Relaxed structures from a DFT study of interstitial H near the interface of SiO2 on the polar faces of GaN

They can include metastable forms and reference structures, such as a clean host or a free molecule. Learned potentials proposed many of the starting structures, and made any amorphous part.

A periodic cell (Ga79H7N75O73Si33, charge -1), relaxed in r2SCAN:
267
Lattice="11.4786 0 0 -0.4415 11.4701 0 0.483 -0.349 25.1699" pbc="T T T"
N 8.439 7.207 0.524
N 2.237 8.867 0.472
N 4.557 11.115 0.609
N 9.346 4.189 0.718
N 3.183 5.751 0.738
N 0.08 6.49 0.74
N 5.383 8.019 0.699
N 6.217 4.893 0.76
N 1.871 0.495 0.857
N 10.286 1.201 0.923
N 7.164 1.933 0.909
N 0.977 3.488 0.864
N 10.668 9.579 0.857
N 7.692 10.36 0.859
N 4.075 2.733 0.965
Ga 4.024 9.349 1.208
Ga 7.982 5.444 1.274
Ga 1.838 7.083 1.274
Ga 10.224 7.749 1.267
Ga 7.169 8.555 1.326
Ga 0.989 10.122 1.33
Ga 6.723 0.116 1.376
Ga 3.694 0.893 1.352
Ga 8.944 2.438 1.443
Ga 2.732 4.011 1.442
Ga 11.088 4.753 1.371
Ga 4.963 6.216 1.375
Ga 0.537 1.722 1.506
Ga 5.846 3.195 1.526
Ga 9.419 10.904 1.506
N 4.061 9.327 3.225
N 6.722 0.13 3.348
N 3.653 0.903 3.34
N 11.117 4.734 3.334
N 8.031 5.507 3.268
N 4.957 6.266 3.322
N 1.866 7.058 3.266
N 10.222 7.788 3.263
N 7.162 8.545 3.287
N 0.99 10.09 3.298
N 0.555 1.692 3.431
N 8.922 2.448 3.4
N 5.839 3.201 3.444
N 2.739 3.988 3.379
N 9.387 10.859 3.433
Ga 0.091 6.534 3.912
Ga 8.478 7.272 3.943
Ga 5.383 8.061 3.922
Ga 2.318 8.83 3.932
Ga 1.886 0.392 3.971
Ga 10.261 1.183 4.029
Ga 7.16 1.907 4.01
Ga 4.055 2.69 4.006
Ga 0.972 3.487 4.002
Ga 9.346 4.251 3.968
Ga 6.287 5.008 3.982
Ga 3.186 5.784 3.951
Ga 10.714 9.554 3.954
Ga 7.605 10.325 3.972
Ga 4.516 11.087 3.958
N 1.873 0.391 5.929
N 0.975 3.472 5.936
N 9.348 4.254 5.922
N 6.282 5.012 5.933
N 3.207 5.773 5.901
N 0.104 6.531 5.889
N 8.482 7.286 5.91
N 5.402 8.059 5.9
N 2.327 8.839 5.9
N 10.726 9.566 5.91
N 7.612 10.331 5.933
N 4.523 11.097 5.929
N 10.265 1.173 5.979
N 7.151 1.923 5.95
N 4.054 2.703 5.96
Ga 8.917 2.461 6.54
Ga 11.126 4.741 6.536
Ga 1.886 7.049 6.508
Ga 10.248 7.8 6.541
Ga 9.393 10.827 6.548
Ga 6.733 0.136 6.57
Ga 3.631 0.9 6.559
Ga 0.574 1.682 6.571
Ga 5.837 3.225 6.556
Ga 2.728 4.005 6.559
Ga 8.031 5.517 6.595
Ga 4.962 6.282 6.574
Ga 7.164 8.555 6.573
Ga 4.09 9.319 6.576
Ga 0.995 10.09 6.58
N 1.916 7.054 8.437
N 6.749 0.143 8.529
N 3.628 0.906 8.512
N 0.593 1.675 8.529
N 8.907 2.461 8.468
N 5.83 3.235 8.505
N 2.701 4.02 8.501
N 11.125 4.721 8.481
N 4.973 6.28 8.541
N 10.247 7.805 8.496
N 7.18 8.561 8.541
N 9.421 10.816 8.499
N 8.018 5.514 8.559
N 4.112 9.321 8.553
N 1.002 10.098 8.561
Ga 10.254 1.179 9.018
Ga 0.146 6.528 9.001
Ga 7.15 1.954 9.13
Ga 4.033 2.735 9.06
Ga 9.358 4.227 9.134
Ga 4.531 11.136 9.131
Ga 1.893 0.403 9.236
Ga 0.961 3.466 9.193
Ga 6.25 4.992 9.241
Ga 3.2 5.78 9.184
Ga 8.497 7.289 9.2
Ga 5.443 8.033 9.216
Ga 2.322 8.802 9.152
Ga 10.734 9.55 9.214
Ga 7.661 10.345 9.167
N 10.223 1.192 10.893
N 3.974 2.771 10.94
N 0.219 6.533 10.864
N 7.119 1.965 11.076
N 9.348 4.215 11.074
N 3.218 5.775 11.108
N 2.365 8.808 11.102
N 7.735 10.371 11.112
N 4.527 11.159 11.115
N 0.889 3.439 11.216
N 8.502 7.275 11.173
N 5.474 8.059 11.24
N 1.922 0.416 11.289
N 6.209 4.966 11.252
N 10.784 9.496 11.259
Ga 4.119 9.351 11.503
Ga 11.097 4.856 11.606
Ga 6.795 0.168 11.696
Ga 3.742 1.061 11.738
Ga 0.423 1.58 11.721
Ga 8.914 2.424 11.667
Ga 5.712 3.132 11.715
Ga 10.341 7.603 11.676
Ga 9.53 10.918 11.679
Ga 2.709 4.007 11.797
Ga 8.009 5.459 11.774
Ga 1.884 7.007 11.794
Ga 7.267 8.623 11.885
Ga 1.09 10.046 11.935
Ga 4.906 6.271 11.973
O 10.62 6.077 13.045
O 10.991 0.366 13.177
O 4.899 2.072 13.179
H 2.727 3.944 13.32
H 1.663 6.931 13.3
O 6.673 -0.178 13.431
O 8.937 1.991 13.428
O 8.184 5.329 13.564
O 7.435 8.925 13.677
O 1.47 9.781 13.677
O 4.814 6.338 13.799
Si 9.842 0.943 14.249
Si 9.612 5.59 14.241
Si 7.109 10.349 14.394
O 8.542 11.109 14.709
Si 4.995 2.467 14.78
O 6.082 3.689 14.829
O 3.208 8.086 14.844
O 10.176 4.238 14.892
Si 2.431 9.507 14.934
O 3.598 10.654 14.883
Si 3.941 6.67 15.126
O 3.541 2.926 15.311
O 2.821 5.491 15.339
O 9.659 6.809 15.299
O 10.584 1.692 15.47
O 1.005 3.495 15.644
O 5.516 1.23 15.652
O 6.14 10.25 15.697
Si 10.915 3.223 15.909
Si 2.512 4.014 15.935
Si 4.781 11.122 15.91
O 7.367 5.897 16.014
Si 6.787 4.363 16.133
O 1.631 9.548 16.317
Si 8.538 6.97 16.444
O 4.768 6.798 16.552
O 8.258 8.557 16.636
O 7.929 3.354 16.663
O 10.604 9.855 16.842
O 5.62 4.454 17.256
O 10.369 3.42 17.434
O 4.24 10.934 17.399
O 2.627 4.047 17.52
Si 0.587 9.553 17.536
Si 9.123 9.665 17.477
O 8.223 10.998 17.636
Si 5.239 5.921 17.864
O 9.096 6.488 17.88
Si 8.84 3.243 18.013
O 0.572 8.112 18.289
O 1.006 10.721 18.572
O 6.573 6.415 18.687
O 8.633 1.845 18.762
Si 4.907 -0.028 18.927
Si 8.091 0.332 18.943
Si 2.698 4.817 18.93
O 4.033 5.75 18.912
O 9.457 9.21 19
O 6.503 0.277 19.057
O 4.174 1.426 19.123
O 8.352 4.372 19.077
Si 8.11 5.98 19.068
O 1.394 5.736 19.156
Si 1.01 7.255 19.61
O 3.869 10.334 19.881
O 2.799 3.627 19.999
Si 0.959 11.115 20.166
Si 3.226 2.092 20.26
O 2.291 7.889 20.295
O 8.279 11.136 20.29
O 1.881 1.191 20.369
Si 9.532 10.113 20.359
O 8.561 6.624 20.466
O 10.85 11.014 20.549
O 11.199 7.095 20.625
H 4.504 8.396 20.87
Si 3.216 9.144 20.943
O 1.793 10.154 21.113
Si 9.758 7.359 21.286
O 9.46 8.943 21.467
O 4.097 2.227 21.622
O 5.386 0.028 22.323
O 3.242 8.969 22.68
Si 4.861 1.459 22.793
O 9.647 6.735 22.814
O 5.808 8.94 23.418
O 6.056 2.21 23.614
O 9.744 2.223 23.637
O 4.86 4.397 23.563
O 8.335 4.403 23.647
O 11.04 4.582 23.571
O 2.289 5.078 23.578
O 0.991 7.686 23.573
O 6.98 6.548 23.675
O 7.755 -0.251 23.84
O 1.099 1.261 23.772
O 4.307 6.867 23.808
Si 2.16 8.755 23.807
Ga 5.566 10.662 23.772
O 9.889 10.667 23.84
O 3.676 1.005 23.898
Ga 0.716 5.921 23.932
Si 8.531 7.046 23.941
O 8.357 8.632 23.851
O 1.458 10.23 23.948
Ga 6.574 3.99 23.976
Ga 10.84 0.9 24.107
Si 9.763 3.763 24.061
Si 3.748 5.377 24.104
Si 5.735 7.543 24.087
Si 2.274 0.299 24.253
Si 8.425 10.171 24.251
H 1.464 3.079 25.01
H 11.104 9.349 25.009
H 7.612 1.553 25.052
H 4.64 2.412 25.118

A periodic cell (Ga79H7N75O73Si33, charge -1), relaxed in r2SCAN:
267
Lattice="11.4786 0 0 -0.4415 11.4701 0 0.483 -0.349 25.1699" pbc="T T T"
N 2.273 8.868 0.448
N 8.444 7.203 0.554
N 9.352 4.195 0.697
N 3.188 5.745 0.718
N 0.091 6.504 0.727
N 5.365 8.014 0.728
N 4.514 11.132 0.666
N 1.844 0.476 0.845
N 10.252 1.167 0.83
N 0.96 3.476 0.849
N 6.21 4.906 0.766
N 10.668 9.577 0.785
N 7.147 1.985 0.938
N 4.064 2.735 0.984
Ga 6.749 0.129 1.337
Ga 7.985 5.439 1.284
Ga 1.851 7.079 1.279
Ga 10.214 7.759 1.28
Ga 4.041 9.36 1.271
Ga 0.979 10.105 1.319
Ga 3.662 0.901 1.397
Ga 8.942 2.429 1.429
Ga 2.714 4.006 1.44
Ga 11.084 4.758 1.367
Ga 4.955 6.216 1.402
Ga 7.152 8.52 1.4
Ga 0.492 1.699 1.479
N 7.623 10.298 1.498
Ga 9.378 10.873 1.451
Ga 5.831 3.214 1.563
N 11.113 4.732 3.325
N 8.032 5.474 3.273
N 4.931 6.247 3.338
N 1.866 7.051 3.261
N 10.22 7.78 3.262
N 4.06 9.32 3.257
N 0.999 10.069 3.279
N 6.645 0.199 3.385
N 3.615 0.905 3.362
N 0.541 1.693 3.404
N 8.925 2.432 3.386
N 2.723 3.983 3.374
N 7.122 8.415 3.373
N 9.474 10.874 3.427
N 5.819 3.219 3.47
Ga 7.596 10.32 3.678
Ga 0.087 6.529 3.911
Ga 2.318 8.822 3.942
Ga 1.856 0.383 3.966
Ga 10.259 1.169 4.034
Ga 7.148 1.914 4.021
Ga 4.042 2.687 4.018
Ga 0.961 3.475 3.993
Ga 9.344 4.226 3.966
Ga 6.281 5.011 3.999
Ga 3.173 5.766 3.962
Ga 8.48 7.235 3.973
Ga 5.364 8.033 3.972
Ga 10.717 9.55 3.958
Ga 4.502 11.1 3.982
N 1.86 0.377 5.926
N 0.97 3.455 5.932
N 9.347 4.238 5.923
N 3.199 5.754 5.911
N 0.105 6.514 5.888
N 8.491 7.258 5.934
N 5.381 8.039 5.939
N 2.318 8.824 5.908
N 10.727 9.545 5.916
N 7.607 10.318 5.854
N 10.26 1.166 5.986
N 7.149 1.925 5.965
N 4.045 2.691 5.971
N 6.277 5.002 5.95
N 4.503 11.084 5.953
Ga 6.749 0.106 6.522
Ga 8.913 2.446 6.543
Ga 11.121 4.723 6.53
Ga 1.882 7.033 6.509
Ga 10.249 7.784 6.545
Ga 7.17 8.567 6.527
Ga 9.359 10.805 6.5
Ga 3.62 0.887 6.562
Ga 0.562 1.665 6.569
Ga 5.832 3.211 6.562
Ga 2.72 3.988 6.564
Ga 8.03 5.5 6.603
Ga 4.955 6.264 6.591
Ga 4.08 9.308 6.588
Ga 0.984 10.076 6.579
N 1.916 7.033 8.441
N 6.748 0.124 8.513
N 3.623 0.891 8.521
N 0.589 1.655 8.531
N 8.904 2.442 8.476
N 5.823 3.214 8.516
N 2.698 3.998 8.511
N 11.124 4.701 8.48
N 10.248 7.784 8.504
N 7.181 8.544 8.526
N 9.414 10.796 8.481
N 8.016 5.492 8.57
N 4.969 6.254 8.557
N 4.105 9.302 8.569
N 0.999 10.08 8.562
Ga 10.247 1.152 9.004
Ga 0.146 6.507 8.994
Ga 7.147 1.927 9.122
Ga 4.031 2.716 9.07
Ga 9.356 4.205 9.131
Ga 2.314 8.782 9.149
Ga 7.655 10.327 9.148
Ga 4.536 11.121 9.117
Ga 1.889 0.383 9.228
Ga 0.958 3.444 9.186
Ga 6.251 4.966 9.242
Ga 3.196 5.759 9.188
Ga 8.49 7.274 9.188
Ga 5.45 8.015 9.197
Ga 10.725 9.536 9.193
N 10.222 1.166 10.888
N 0.223 6.507 10.859
N 3.978 2.745 10.96
N 7.119 1.938 11.081
N 9.35 4.189 11.072
N 3.217 5.748 11.118
N 2.36 8.781 11.101
N 7.729 10.349 11.109
N 4.528 11.134 11.117
N 0.893 3.412 11.214
N 8.5 7.253 11.177
N 5.478 8.033 11.232
N 1.919 0.391 11.287
N 6.216 4.934 11.255
N 10.784 9.474 11.253
Ga 4.119 9.32 11.472
Ga 11.102 4.826 11.588
Ga 10.343 7.583 11.649
Ga 6.793 0.142 11.696
Ga 3.736 1.027 11.73
Ga 0.423 1.557 11.702
Ga 8.914 2.398 11.66
Ga 5.716 3.101 11.725
Ga 9.527 10.891 11.664
Ga 2.707 3.981 11.803
Ga 8.014 5.432 11.769
Ga 1.882 6.984 11.792
Ga 4.918 6.244 11.946
Ga 7.265 8.603 11.88
Ga 1.088 10.022 11.92
O 10.643 6.029 13.036
O 10.988 0.328 13.176
O 4.895 2.034 13.216
H 2.706 3.914 13.329
H 1.657 6.921 13.3
O 6.678 -0.149 13.449
O 8.961 1.99 13.433
O 8.198 5.288 13.565
O 7.411 8.931 13.678
O 1.495 9.783 13.671
O 4.873 6.284 13.781
Si 9.855 0.926 14.242
Si 9.631 5.56 14.222
Si 7.104 10.356 14.395
O 8.541 11.106 14.73
Si 4.995 2.423 14.81
O 3.294 8.089 14.768
O 6.1 3.633 14.853
O 10.184 4.229 14.926
Si 2.453 9.468 14.909
O 3.571 10.655 14.974
Si 4 6.665 15.082
O 3.56 2.936 15.349
O 2.852 5.516 15.324
O 9.68 6.806 15.256
O 10.62 1.672 15.461
O 1.028 3.505 15.662
O 6.143 10.246 15.714
O 5.461 1.203 15.758
Si 10.94 3.202 15.909
Si 2.531 4.045 15.922
O 7.397 5.881 16.005
Si 4.775 11.079 15.982
Si 6.819 4.344 16.121
O 1.64 9.387 16.293
Si 8.57 6.96 16.404
O 4.835 6.816 16.507
O 8.271 8.548 16.585
O 7.965 3.346 16.654
O 10.627 9.85 16.845
O 5.672 4.47 17.268
O 10.404 3.375 17.446
Si 9.122 9.655 17.425
O 2.643 4.136 17.51
Si 0.613 9.53 17.503
O 4.278 10.769 17.491
O 8.247 11.007 17.589
Si 5.329 5.966 17.822
O 9.161 6.495 17.837
Si 8.867 3.241 18.003
O 0.578 8.143 18.362
O 1.111 10.755 18.463
O 6.657 6.461 18.662
O 8.594 1.851 18.753
Si 8.117 0.322 18.903
Si 2.83 4.869 18.918
O 4.122 5.852 18.883
O 9.408 9.166 18.948
Si 4.978 -0.226 19.018
Si 8.19 5.998 19.041
O 6.535 0.186 19.087
O 8.403 4.388 19.058
O 4.135 1.136 19.282
O 1.543 5.784 19.261
Si 1.062 7.277 19.653
O 3.068 3.65 19.929
Si 1.339 -0.143 19.975
O 4.136 10.013 20.025
O 1.749 1.413 20.169
O 8.32 11.135 20.233
Si 3.24 2.085 20.256
O 2.327 8.052 20.291
Si 9.552 10.099 20.274
O 10.836 11.063 20.328
O 8.664 6.627 20.442
O 11.299 7.067 20.694
Si 2.958 9.383 20.972
O 1.806 10.516 21.029
Si 9.831 7.348 21.309
O 9.613 8.951 21.404
O 4.014 2.151 21.665
H 7.618 10.106 22.117
O 5.453 0.033 22.401
O 3.285 8.965 22.51
Si 4.859 1.454 22.835
O 9.65 6.838 22.852
O 9.802 10.863 23.311
Si 8.318 10.256 23.376
O 4.924 4.502 23.496
O 11.021 4.657 23.534
O 2.326 5.071 23.548
O 1.139 7.659 23.488
O 5.769 9.003 23.472
O 6.035 2.248 23.62
O 9.769 2.294 23.57
O 8.323 4.434 23.626
O 1.104 1.21 23.733
O 7.032 6.7 23.67
O 4.294 6.93 23.805
Si 2.29 8.72 23.799
O 3.689 1.008 23.933
Ga 0.759 5.92 23.944
O 1.613 10.209 23.857
Ga 5.569 10.72 23.93
Ga 10.808 0.921 24.039
Si 9.759 3.814 24.042
Ga 6.588 4.011 24.004
Si 8.567 7.193 24.01
Si 3.775 5.405 24.093
Si 5.739 7.593 24.136
O 8.512 8.794 24.095
O 7.771 -0.288 24.282
Si 2.284 0.287 24.258
H 11.108 9.293 24.935
H 1.454 3.074 24.996
H 7.602 1.606 25.084
H 4.64 2.398 25.14

A periodic cell (Ga79H7N75O73Si33, charge -1), relaxed in r2SCAN:
267
Lattice="11.4786 0 0 -0.4415 11.4701 0 0.483 -0.349 25.1699" pbc="T T T"
N 8.451 7.263 0.503
N 2.312 8.853 0.47
N 9.381 4.218 0.694
N 3.236 5.759 0.726
N 0.125 6.505 0.731
N 6.247 4.89 0.752
N 5.403 8.022 0.751
N 10.71 9.591 0.843
N 7.69 10.416 0.81
N 1.908 0.483 0.854
N 10.328 1.226 0.913
N 7.194 1.946 0.906
N 1.009 3.493 0.861
N 4.085 2.727 0.954
N 4.54 11.143 0.989
Ga 8.006 5.469 1.25
Ga 1.893 7.086 1.286
Ga 10.251 7.764 1.255
Ga 7.176 8.609 1.335
Ga 4.079 9.39 1.258
Ga 1.042 10.11 1.325
Ga 6.708 0.138 1.401
Ga 8.97 2.457 1.426
Ga 2.769 4.02 1.433
Ga 11.12 4.763 1.37
Ga 5.009 6.22 1.391
Ga 3.705 0.903 1.458
Ga 0.582 1.716 1.503
Ga 5.861 3.189 1.523
Ga 9.435 10.921 1.473
N 11.141 4.742 3.331
N 8.054 5.519 3.257
N 4.986 6.264 3.339
N 1.888 7.06 3.273
N 10.246 7.793 3.253
N 7.187 8.566 3.295
N 4.077 9.295 3.307
N 1.019 10.09 3.302
N 6.777 0.15 3.403
N 3.637 0.942 3.44
N 0.574 1.696 3.433
N 8.944 2.465 3.391
N 5.855 3.206 3.448
N 2.761 4.003 3.377
N 9.411 10.865 3.412
Ga 0.113 6.54 3.911
Ga 8.498 7.284 3.937
Ga 5.409 8.061 3.948
Ga 10.735 9.563 3.944
Ga 4.539 11.095 3.922
Ga 1.89 0.395 4.006
Ga 10.276 1.191 4.019
Ga 7.186 1.921 4.023
Ga 4.072 2.713 4.04
Ga 0.996 3.491 4.001
Ga 9.367 4.261 3.963
Ga 6.313 5.007 3.984
Ga 3.211 5.791 3.96
Ga 2.339 8.829 3.963
Ga 7.634 10.342 3.992
N 0.99 3.475 5.943
N 9.363 4.258 5.925
N 6.3 5.013 5.943
N 3.221 5.776 5.916
N 0.118 6.533 5.894
N 8.498 7.287 5.912
N 5.426 8.055 5.931
N 2.333 8.838 5.933
N 10.736 9.569 5.912
N 4.538 11.101 5.938
N 1.874 0.39 5.962
N 10.275 1.176 5.979
N 7.167 1.936 5.971
N 4.071 2.718 5.995
N 7.633 10.33 5.957
Ga 8.931 2.464 6.547
Ga 11.139 4.743 6.538
Ga 1.897 7.048 6.523
Ga 10.261 7.802 6.543
Ga 6.743 0.14 6.568
Ga 3.647 0.901 6.557
Ga 0.58 1.686 6.58
Ga 5.854 3.232 6.577
Ga 2.74 4.01 6.576
Ga 8.047 5.521 6.599
Ga 4.979 6.28 6.586
Ga 7.184 8.555 6.588
Ga 4.107 9.326 6.575
Ga 1 10.088 6.596
Ga 9.408 10.832 6.557
N 6.757 0.143 8.541
N 3.634 0.906 8.524
N 0.595 1.676 8.545
N 8.914 2.458 8.482
N 5.837 3.235 8.531
N 2.707 4.017 8.521
N 11.131 4.72 8.49
N 1.921 7.046 8.457
N 10.253 7.802 8.506
N 9.427 10.817 8.515
N 8.024 5.513 8.574
N 4.98 6.273 8.559
N 7.191 8.558 8.562
N 4.119 9.317 8.569
N 1.004 10.094 8.58
Ga 10.258 1.178 9.032
Ga 0.149 6.525 9.013
Ga 7.157 1.95 9.143
Ga 4.039 2.732 9.075
Ga 9.364 4.224 9.141
Ga 4.537 11.135 9.132
Ga 1.899 0.401 9.235
Ga 0.967 3.466 9.199
Ga 3.207 5.776 9.198
Ga 8.504 7.285 9.214
Ga 5.45 8.028 9.22
Ga 2.327 8.798 9.156
Ga 10.735 9.547 9.22
Ga 7.664 10.346 9.178
Ga 6.256 4.989 9.259
N 10.221 1.186 10.914
N 0.213 6.524 10.882
N 3.974 2.763 10.964
N 7.116 1.958 11.1
N 9.347 4.206 11.083
N 3.218 5.767 11.125
N 2.363 8.798 11.113
N 7.73 10.367 11.133
N 4.525 11.153 11.124
N 0.892 3.433 11.23
N 8.5 7.266 11.201
N 1.917 0.406 11.307
N 6.205 4.959 11.281
N 5.473 8.048 11.256
N 10.777 9.488 11.265
Ga 4.119 9.343 11.493
Ga 11.096 4.843 11.616
Ga 6.788 0.16 11.711
Ga 3.735 1.048 11.749
Ga 0.425 1.577 11.714
Ga 8.911 2.418 11.685
Ga 5.708 3.12 11.737
Ga 10.34 7.599 11.683
Ga 9.526 10.908 11.696
Ga 2.709 4.001 11.816
Ga 8.009 5.445 11.789
Ga 1.883 6.999 11.804
Ga 7.261 8.618 11.899
Ga 1.081 10.032 11.929
Ga 4.9 6.266 11.991
O 10.629 6.029 13.076
O 10.946 0.323 13.209
O 4.861 2.042 13.22
H 2.718 3.946 13.343
H 1.667 6.915 13.312
O 6.641 -0.157 13.456
O 8.932 1.998 13.454
O 8.186 5.267 13.58
O 7.395 8.936 13.697
O 1.414 9.735 13.681
O 4.765 6.337 13.826
Si 9.812 0.928 14.272
Si 9.605 5.565 14.26
Si 7.063 10.355 14.415
Si 4.941 2.421 14.82
O 8.484 11.121 14.769
O 6.036 3.638 14.876
O 3.135 8.056 14.92
Si 2.362 9.476 14.941
O 3.532 10.621 14.906
O 10.153 4.253 15.004
Si 3.905 6.654 15.16
O 9.603 6.83 15.273
O 3.495 2.899 15.362
O 2.802 5.465 15.416
O 10.568 1.674 15.493
O 5.415 1.185 15.736
O 6.078 10.229 15.715
O 0.974 3.481 15.764
Si 4.705 11.065 15.945
Si 10.88 3.194 15.979
Si 2.49 3.991 16.011
O 7.326 5.876 16.014
Si 6.752 4.343 16.152
O 1.541 9.564 16.317
Si 8.49 6.96 16.426
O 4.756 6.802 16.576
O 8.171 8.541 16.639
O 7.896 3.344 16.693
O 10.503 9.853 16.844
O 5.602 4.454 17.295
O 4.146 10.785 17.437
O 10.321 3.331 17.511
Si 0.489 9.564 17.515
Si 9.014 9.665 17.468
O 2.643 4.022 17.601
O 8.119 11.002 17.648
Si 5.248 5.935 17.88
O 9.086 6.478 17.851
Si 8.776 3.222 18.058
O 0.519 8.125 18.29
O 0.902 10.764 18.543
O 6.583 6.438 18.692
O 8.463 1.838 18.81
Si 4.794 -0.133 18.945
Si 7.958 0.313 18.953
Si 2.757 4.806 18.997
O 4.055 5.783 18.954
O 9.354 9.216 18.992
O 6.369 0.193 19.066
O 4.011 1.272 19.139
O 8.336 4.385 19.105
Si 8.119 5.997 19.067
O 1.451 5.744 19.226
Si 0.981 7.254 19.587
O 3.796 10.199 19.987
Si 1.148 -0.16 20.069
O 2.938 3.633 20.084
O 2.279 7.994 20.21
O 1.738 1.319 20.326
Si 3.206 2.054 20.325
Si 9.406 10.145 20.33
O 8.105 11.101 20.307
O 11.054 -0.25 20.397
O 8.598 6.67 20.441
O 11.225 7.119 20.643
Si 2.744 9.363 20.928
O 1.444 10.306 21.092
Si 9.77 7.398 21.296
O 9.542 9.001 21.448
O 4.102 1.955 21.653
Ga 5.895 9.554 21.73
O 5.878 0.009 22.184
O 3.258 8.984 22.424
Si 5.052 1.232 22.779
O 9.631 6.795 22.813
H 7.073 -0.048 23.103
O 4.968 4.532 23.488
O 11.054 4.659 23.529
O 1.218 7.614 23.473
O 6.069 2.206 23.601
O 9.904 2.258 23.595
O 8.361 4.381 23.617
O 2.367 5.027 23.578
O 7.906 -0.085 23.684
O 1.24 1.166 23.735
O 6.959 6.65 23.682
O 5.698 9.145 23.668
O 3.88 0.707 23.841
O 4.267 6.972 23.817
Si 2.363 8.681 23.8
O 8.33 8.714 23.768
Ga 0.808 5.899 23.945
Si 8.511 7.133 23.937
O 1.627 10.137 23.918
O 9.937 10.678 23.876
Si 9.812 3.79 24.035
Ga 6.608 3.964 23.969
Ga 10.951 0.906 24.109
Si 3.814 5.415 24.095
Si 5.724 7.661 24.149
Si 8.421 10.242 24.215
Si 2.413 0.211 24.253
H 1.51 3.083 25.008
H 11.146 9.369 24.996
H 7.615 1.543 25.051
H 4.66 2.338 25.106
